Relaxed surfaces of In3Se2S2 (C2/m)

Miller indices refer to the conventional cell with roughly a = 13.0 Å, b = 3.9 Å, c = 6.8 Å, beta = 98.2°. A slab's termination, or an adsorbate's site, needn't be the most stable one. Unless it was free, the lattice is the bulk crystal's, which may come from another functional.

A (100) slab with InS2 beyond the crystal's formula (10 In, 8 S and 6 Se atoms), relaxed in r2SCAN:
24
Lattice="7.7702 0 0 3.8851 6.7694 0 0 0 23.9375" pbc="T T F"
S 5.828 0.724 7.065
Se 3.878 4.121 7.292
Se 7.778 4.121 7.292
S 1.943 0.585 7.635
In 5.828 2.811 8.463
In 1.943 2.925 8.644
In 7.988 6.448 8.564
In 11.437 6.448 8.564
S 4.03 1.887 10.254
S 7.626 1.887 10.254
Se 9.713 5.391 10.402
In 1.943 0.923 11.969
In 5.828 0.923 11.969
Se 5.828 3.224 13.535
S 7.915 6.727 13.684
S 11.511 6.727 13.684
In 5.828 5.69 15.294
In 4.103 2.167 15.373
In 7.552 2.167 15.373
In 9.713 5.804 15.474
S 1.943 1.26 16.302
Se 3.892 4.494 16.646
Se 7.763 4.494 16.646
S 5.828 1.122 16.873

A (100) slab with InS2 beyond the crystal's formula (7 In, 6 S and 4 Se atoms), relaxed in r2SCAN:
17
Lattice="3.8851 0 0 0 6.7694 0 0 0 30.4716" pbc="T T F"
S 3.197 5.513 7.169
In 1.259 5.449 8.56
Se 2.088 3.541 10.437
S 0.381 0.086 10.589
In 0.17 4.626 11.979
In 2.131 1.201 12.06
Se 0.15 2.301 13.574
S 2.181 5.758 13.592
In 0.195 0 15.236
S 2.181 1.012 16.88
Se 0.15 4.468 16.898
In 2.131 5.569 18.412
In 0.17 2.143 18.492
S 0.381 6.683 19.883
Se 2.088 3.228 20.034
In 1.259 1.32 21.912
S 3.197 1.256 23.303

A (100) slab (12 In, 8 S and 8 Se atoms), relaxed in r2SCAN:
28
Lattice="6.7694 0 0 0 7.7702 0 0 0 27.1147" pbc="T T F"
In 0.072 0 6.996
Se 4.395 0 8.912
S 1.034 1.895 8.925
Se 4.36 3.885 8.871
S 1.034 5.876 8.925
In 5.621 1.978 10.187
In 5.621 5.793 10.187
In 2.059 0 10.438
In 2.133 3.885 10.379
S 6.605 0 11.923
S 6.643 3.885 11.854
Se 3.078 1.947 12.049
Se 3.078 5.823 12.049
In 0.923 1.913 13.557
In 0.923 5.858 13.557
Se 5.537 1.947 15.066
Se 5.537 5.823 15.066
S 2.009 0 15.191
S 1.972 3.885 15.261
In 6.556 0 16.677
In 6.482 3.885 16.736
In 2.994 1.978 16.928
In 2.994 5.793 16.928
Se 4.22 0 18.203
S 0.811 1.895 18.19
Se 4.255 3.885 18.244
S 0.811 5.876 18.19
In 1.774 0 20.119

A (100) slab with In2S2Se2 beyond the crystal's formula (14 In, 10 S and 10 Se atoms), relaxed in r2SCAN:
34
Lattice="3.8851 0 0 0 13.5388 0 0 0 30.3249" pbc="T T F"
Se 0 2.157 7.383
S 1.943 5.794 7.392
In 1.943 3.595 8.603
In 0 6.705 8.913
In 0 0.604 9.453
S 0 11.789 10.227
Se 1.943 8.02 10.274
S 0 4.619 10.442
Se 1.943 1.56 10.868
In 1.943 5.859 11.879
In 1.943 12.427 11.858
S 0 0.024 13.648
S 0 6.797 13.61
Se 1.943 10.332 13.566
Se 1.943 3.557 13.666
In 0 11.421 15.145
In 1.943 1.195 15.18
In 0 4.637 15.157
In 1.943 7.979 15.168
S 1.943 5.819 16.715
Se 0 9.059 16.659
S 1.943 12.592 16.677
Se 0 2.284 16.759
In 0 6.757 18.445
In 0 0.189 18.467
Se 0 11.056 19.457
S 1.943 7.997 19.883
S 1.943 0.827 20.098
Se 0 4.596 20.051
In 1.943 12.012 20.872
In 1.943 5.911 21.412
In 0 9.021 21.722
S 0 6.822 22.933
Se 1.943 10.46 22.942

A (100) slab with In beyond the crystal's formula (7 In, 4 S and 4 Se atoms), relaxed in r2SCAN:
15
Lattice="3.8851 0 0 0 6.7694 0 0 0 27.1147" pbc="T T F"
In 0 0.07 7.045
Se 0 4.404 8.77
S 1.943 1.005 8.92
In 1.943 5.52 10.286
In 0 2.176 10.443
S 0 6.702 11.882
Se 1.943 3.259 11.976
In 1.943 0.923 13.557
Se 1.943 5.355 15.139
S 0 1.913 15.232
In 0 6.439 16.671
In 1.943 3.094 16.828
S 1.943 0.84 18.194
Se 0 4.211 18.345
In 0 1.775 20.069

A (51-1) slab (30 In, 20 S and 20 Se atoms), relaxed in r2SCAN+rVV10:
70
Lattice="10.3822 0 0 3.2185 15.1705 0 0 0 24.8029" pbc="T T F"
In 0.229 0.179 7.123
Se 9.393 6.053 7.589
S 10.51 9.875 7.744
Se 11.535 13.628 7.801
Se 7.902 14.166 7.762
S 8.626 2.2 7.857
Se 5.582 6.3 7.93
In 8.55 8.382 8.308
In 9.24 11.999 8.336
In 6.698 0.549 8.409
In 7.305 4.44 8.439
S 7.044 10.351 8.659
S 5.281 2.764 8.861
In 5.498 12.928 8.876
In 3.817 5.174 9.375
Se 1.555 3.63 9.705
Se 3.126 11.117 9.809
S 2.23 7.253 9.915
S 3.799 15.089 10.013
In 10.465 5.832 10.08
In 11.273 9.702 10.26
In 9.453 2.051 10.378
In 12.203 13.385 10.373
S 9.151 8.108 10.836
Se 8.169 4.355 10.943
Se 9.787 11.924 10.916
S 7.406 0.499 10.952
In 7.522 10.331 11.207
In 5.88 2.683 11.34
Se 5.377 8.567 11.821
S 6.026 12.429 11.85
Se 3.66 1.117 11.912
S 4.411 4.901 11.878
In 4.004 10.829 12.274
In 2.3 3.385 12.363
In 2.954 7.216 12.439
In 4.469 14.941 12.529
S 11.225 5.699 12.925
Se 11.976 9.483 12.891
Se 10.259 2.033 12.982
S 12.829 13.342 12.953
In 9.756 7.917 13.463
In 8.114 0.27 13.596
Se 7.467 6.246 13.86
S 8.23 10.102 13.851
Se 9.068 13.847 13.887
S 6.485 2.492 13.967
In 6.183 8.549 14.425
In 6.651 12.386 14.43
In 4.363 0.898 14.542
In 5.171 4.768 14.723
S 4.673 10.682 14.789
S 3.024 3.347 14.887
Se 5.346 14.654 14.994
Se 3.698 6.97 15.098
In 1.437 5.426 15.428
S 10.355 7.837 15.941
In 2.975 12.843 15.926
S 8.592 0.25 16.143
In 8.331 6.16 16.364
In 8.938 10.051 16.393
In 7.086 2.218 16.495
In 9.614 13.772 16.467
Se 10.054 4.301 16.873
S 7.01 8.401 16.946
Se 10.952 11.605 17.041
Se 7.32 12.142 17.002
S 5.126 0.726 17.058
Se 6.243 4.548 17.214
In 5.025 10.422 17.68

A (11-1) slab (24 In, 16 S and 16 Se atoms), relaxed in r2SCAN+rVV10:
56
Lattice="7.7541 0 0 3.4807 12.9152 0 0 0 27.5042" pbc="T T F"
In 7.482 0.082 7.074
Se 5.877 2.474 7.443
Se 7.156 8.75 7.369
S 1.946 1.898 8.136
S 3.503 8.467 8.13
In 3.906 3.456 8.941
In 9.065 9.422 8.865
In 5.496 9.992 8.89
In 7.762 3.428 8.959
S 1.955 5.15 9.602
Se 7.511 11.785 9.623
Se 5.682 5.383 9.656
S 3.744 11.765 9.659
In 3.665 7.113 10.323
In 1.999 0.616 10.403
S 5.481 8.973 11.333
Se 7.675 2.352 11.362
S 3.803 2.463 11.358
Se 9.348 8.78 11.388
In 1.83 4.147 12.064
In 5.724 4.279 12.137
In 3.523 10.614 12.053
In 7.466 10.759 12.106
S 3.765 5.898 12.902
Se 7.633 5.971 12.947
S 5.54 12.366 12.904
Se 9.388 12.431 12.969
In 5.596 7.74 13.714
In 3.862 1.271 13.791
Se 3.551 9.496 14.536
Se 1.826 3.041 14.558
S 5.693 3.113 14.602
S 7.399 9.56 14.601
In 3.735 4.732 15.367
In 7.628 4.864 15.44
In 5.473 11.168 15.398
In 9.417 11.312 15.451
Se 0.111 0.231 16.117
S 5.656 6.549 16.146
Se 9.538 6.659 16.142
S 3.977 0.039 16.172
In 7.46 8.395 17.101
In 5.793 1.898 17.181
Se 3.777 3.628 17.848
S 9.195 10.161 17.845
S 7.503 3.862 17.902
Se 5.429 10.141 17.881
In 1.697 5.583 18.545
In 5.552 5.555 18.563
In 7.443 11.935 18.614
In 3.874 12.504 18.639
S 5.955 0.544 19.374
S 7.513 7.114 19.368
Se 2.303 0.262 20.135
Se 3.581 6.537 20.061
In 9.731 8.929 20.43

A (31-1) slab (12 In, 8 S and 8 Se atoms), relaxed in r2SCAN+rVV10:
28
Lattice="7.7541 0 0 3.6699 7.8221 0 0 0 22.6182" pbc="T T F"
Se 5.814 2.194 6.595
In 7.584 0.101 7.201
Se 5.716 5.862 7.214
S 1.911 2.128 7.298
S 9.627 5.67 7.308
In 3.865 3.888 7.381
In 7.659 3.86 7.421
In 1.922 1.958 9.864
In 9.558 5.768 9.93
In 5.718 5.975 9.908
Se 3.962 0.032 9.972
S 3.775 3.99 10.025
S 3.793 7.776 9.992
Se 7.64 3.873 10.075
Se 5.903 2.019 12.543
S 2.014 1.902 12.593
S 5.666 5.938 12.626
Se 9.581 5.859 12.646
In 3.984 0.123 12.688
In 3.741 7.739 12.71
In 3.867 3.934 12.754
In 1.923 2.004 15.237
In 5.884 2.032 15.197
S 3.916 0.222 15.31
S 3.877 3.763 15.32
Se 0.073 0.03 15.404
In 5.958 5.79 15.418
Se 7.729 3.698 16.023

A (001) slab (6 In, 4 S and 4 Se atoms), relaxed in r2SCAN+rVV10:
14
Lattice="3.8681 0 0 -1.934 6.4023 0 0 0 26.0779" pbc="T T F"
Se 1.934 5.142 7.16
In 0 3.657 8.189
S 1.934 1.83 8.936
In 0 0.018 9.6
S 0 4.708 10.551
In 1.934 2.903 11.425
Se 0 1.216 12.217
Se 1.934 4.247 13.861
In 0 2.56 14.653
S 1.934 0.755 15.527
In 1.934 5.445 16.478
S 0 3.633 17.142
In 1.934 1.806 17.889
Se 0 0.321 18.918

A (31-3) slab (18 In, 12 S and 12 Se atoms), relaxed in r2SCAN+rVV10:
42
Lattice="8.6402 0 0 0.1518 10.3811 0 0 0 26.392" pbc="T T F"
Se 1.465 2.711 7.045
In 0.166 10.033 7.897
In 3.402 1.467 8.059
S 5.791 0.863 8.187
Se 6.958 4.368 9.012
S 2.838 9.695 9.15
In 0.75 3.461 9.455
Se 7.679 8.068 9.699
In 5.36 9.155 9.711
S 3.384 2.934 10.198
In 6.061 2.281 10.413
S 8.606 1.488 10.863
Se 4.336 6.697 10.922
In 6.9 5.968 11.164
In 2.569 0.685 11.427
S 0.826 5.064 11.781
Se 5.145 0.093 11.983
In 3.464 4.491 12.357
S 6.075 3.819 12.667
Se 1.813 8.825 12.716
In 8.593 2.924 13.138
In 4.34 8.075 13.254
Se 2.48 2.175 13.676
S 6.858 7.181 13.725
In 0.829 6.508 14.035
Se 7.637 0.526 14.409
S 3.467 5.936 14.611
In 1.724 10.315 14.965
In 6.033 5.032 15.228
Se 8.597 4.303 15.47
S 4.327 9.511 15.529
In 6.872 8.718 15.979
S 0.909 8.065 16.194
In 7.574 1.844 16.681
Se 5.254 2.931 16.693
In 3.543 7.538 16.937
S 1.455 1.304 17.242
Se 5.976 6.631 17.38
S 7.143 10.136 18.205
In 0.891 9.532 18.333
In 4.127 0.967 18.495
Se 2.828 8.289 19.347

A (310) slab (12 In, 8 S and 8 Se atoms), relaxed in r2SCAN+rVV10:
28
Lattice="6.7204 0 0 0.8949 8.5938 0 0 0 26.5182" pbc="T T F"
Se 4.449 7.375 7.069
In 0.848 3.435 8.635
In 6.378 7.154 8.662
S 6.672 0.776 8.798
In 3.161 8.288 9.143
S 1.817 6.064 9.462
Se 3.229 2.033 10.003
Se 5.221 7.122 11.018
In 5.48 0.991 11.186
S 6.644 3.47 11.536
In 0.897 5.972 11.824
S 1.787 8.561 12.319
In 2.084 2.338 12.47
Se 3.208 4.727 12.846
Se 4.407 1.256 13.672
In 5.531 3.644 14.048
S 6.723 6.015 14.199
In 6.718 0.01 14.694
S 0.971 2.512 14.983
In 2.136 4.992 15.332
Se 3.289 7.454 15.501
Se 4.386 3.95 16.515
S 6.693 8.512 17.056
In 5.35 6.288 17.375
S 0.944 5.207 17.721
In 6.767 2.548 17.883
In 2.132 7.422 17.856
Se 4.061 7.2 19.45

A (22-1) slab (18 In, 12 S and 12 Se atoms), relaxed in r2SCAN+rVV10 with the first 16 atoms held:
42
Lattice="6.688 0 0 -2.917 13.6788 0 0 0 24.6993" pbc="T T F"
S -1.769 13.49 10.324
S 2.404 8.311 10.773
In 1.364 5.879 11.027
Se 0.033 3.409 11.2
In 5.569 0.855 11.449
Se 1.501 11.981 11.697
In 0.17 9.511 11.871
S -0.87 7.079 12.125
S 3.303 1.899 12.574
In -0.653 13.146 12.829
Se -1.984 10.676 13.002
In 3.552 8.122 13.25
Se 2.4 5.569 13.499
In 1.069 3.099 13.672
S 0.029 0.667 13.927
S 1.285 9.166 14.375
Se 1.556 2.734 7.333
S 3.366 7.327 7.308
Se 1.895 11.127 7.46
In 3.704 13.611 7.622
In 2.322 5.105 7.776
In 1.413 8.714 8.387
S 0.221 6.392 8.623
S 4.42 0.985 9.108
In 0.5 12.305 9.296
Se -0.929 9.771 9.421
In 4.656 7.25 9.61
In 2.163 2.206 9.88
Se 3.586 4.722 10.065
Se 5.535 4.255 14.634
In 0.27 6.772 14.82
In 4.465 1.728 15.089
Se 0.445 12.886 15.278
In -0.984 10.352 15.404
S 4.702 7.993 15.591
S 2.212 2.585 16.076
In 1.02 0.264 16.312
In 0.111 3.873 16.923
In 2.5 9.045 17.077
Se -2.379 11.529 17.239
S 5.756 1.65 17.391
Se 0.877 6.243 17.366

A (111) slab (12 In, 8 S and 8 Se atoms), relaxed in r2SCAN+rVV10 with the first 10 atoms held:
28
Lattice="6.688 0 0 0.2194 7.751 0 0 0 27.0306" pbc="T T F"
In 0 0 11.926
In 3.306 1.957 11.905
In 3.601 5.794 11.947
Se 1.152 2.004 13.528
Se 4.637 3.849 13.503
S 4.641 7.715 13.46
S 1.367 5.889 13.571
In 2.187 0.059 15.084
In 2.483 3.895 15.126
In 5.789 5.852 15.105
Se 3.707 6.342 7.097
S 3.66 2.019 7.481
In 1.624 0.367 8.06
In 5.299 0.223 8.501
In 3.815 4.246 8.652
Se 5.706 5.786 10.204
S 5.502 1.771 10.571
Se 2.137 3.981 10.556
S 2.395 7.737 10.614
S 3.613 5.867 16.416
Se 3.652 1.872 16.474
S 0.286 4.081 16.46
Se 0.083 0.066 16.827
In 1.974 1.606 18.379
In 0.489 5.629 18.529
In 4.164 5.485 18.971
S 2.128 3.833 19.55
Se 2.301 7.261 19.933
